Relaxed point defects in SnNaSr3Se3 (I-43m)

Each is one defect in a periodic cell, named by the atoms that it adds and removes. Nearby atoms may have rearranged, and its site needn't be the most stable one. Unless it was free, the lattice is the bulk crystal's, which may come from another functional.

One Se vacancy (Na8Se23Sn8Sr24), relaxed in r2SCAN:
63
Lattice="0 0 -12.545 0 12.545 0 12.545 12.545 -12.545" pbc="T T T"
Se 10.905 17.351 -23.44
Na 10.588 14.499 -23.127
Na 8.235 8.235 -20.763
Se 7.927 11.076 -20.434
Se 11.076 20.472 -20.434
Sr 11.044 11.044 -20.339
Sr 7.774 14.117 -20.313
Se 10.902 14.176 -20.272
Sr 10.971 17.315 -20.32
Sn 7.307 17.772 -19.841
Sn 7.3 7.3 -17.748
Sr 7.726 10.935 -17.306
Sr 4.787 14.132 -17.316
Sr 10.935 20.271 -17.306
Se 7.95 13.978 -17.175
Sr 11.073 14.085 -17.234
Se 11.082 17.172 -17.172
Na 8.23 16.837 -16.845
Na 10.594 10.594 -14.712
Na 1.974 1.974 -14.502
Se 1.647 4.816 -14.187
Se 7.742 10.913 -14.179
Se 4.816 14.192 -14.187
Se 10.913 20.287 -14.179
Sr 4.781 4.781 -14.12
Sr 7.787 7.787 -14.121
Se 4.634 7.922 -14.009
Sr 4.701 11.053 -14.034
Sr 7.858 14.041 -14.041
Se 7.922 17.179 -14.009
Sr 11.053 17.246 -14.034
Sn 11.496 13.571 -13.624
Sn 1.035 1.035 -11.521
Sn 11.492 11.492 -11.544
Se 4.634 4.634 -11.076
Se 7.914 7.914 -11.068
Sr 1.503 4.7 -11.046
Sr 4.773 7.774 -10.97
Sr 7.855 11.044 -11.044
Sr 4.7 14.048 -11.046
Sr 7.774 17.318 -10.97
Sr 11.044 20.4 -11.044
Se 1.64 7.745 -10.897
Se 4.806 10.905 -10.895
Se 7.745 14.185 -10.897
Na 1.954 10.588 -10.582
Na 4.302 4.302 -8.235
Se 1.461 4.632 -7.914
Se 4.632 14.006 -7.914
Sr 1.501 1.501 -7.844
Sr 1.572 7.774 -7.768
Sr 4.77 10.971 -7.775
Se 1.631 10.902 -7.727
Sn 5.227 7.307 -7.296
Sn 5.21 5.21 -5.231
Se 1.661 1.661 -4.803
Sr 1.587 4.787 -4.772
Sr 1.54 11.073 -4.689
Se 1.433 7.95 -4.631
Se 4.627 11.082 -4.627
Na 4.292 8.23 -4.3
Sr 1.496 7.858 -1.496
Sn 1.026 11.496 -1.079
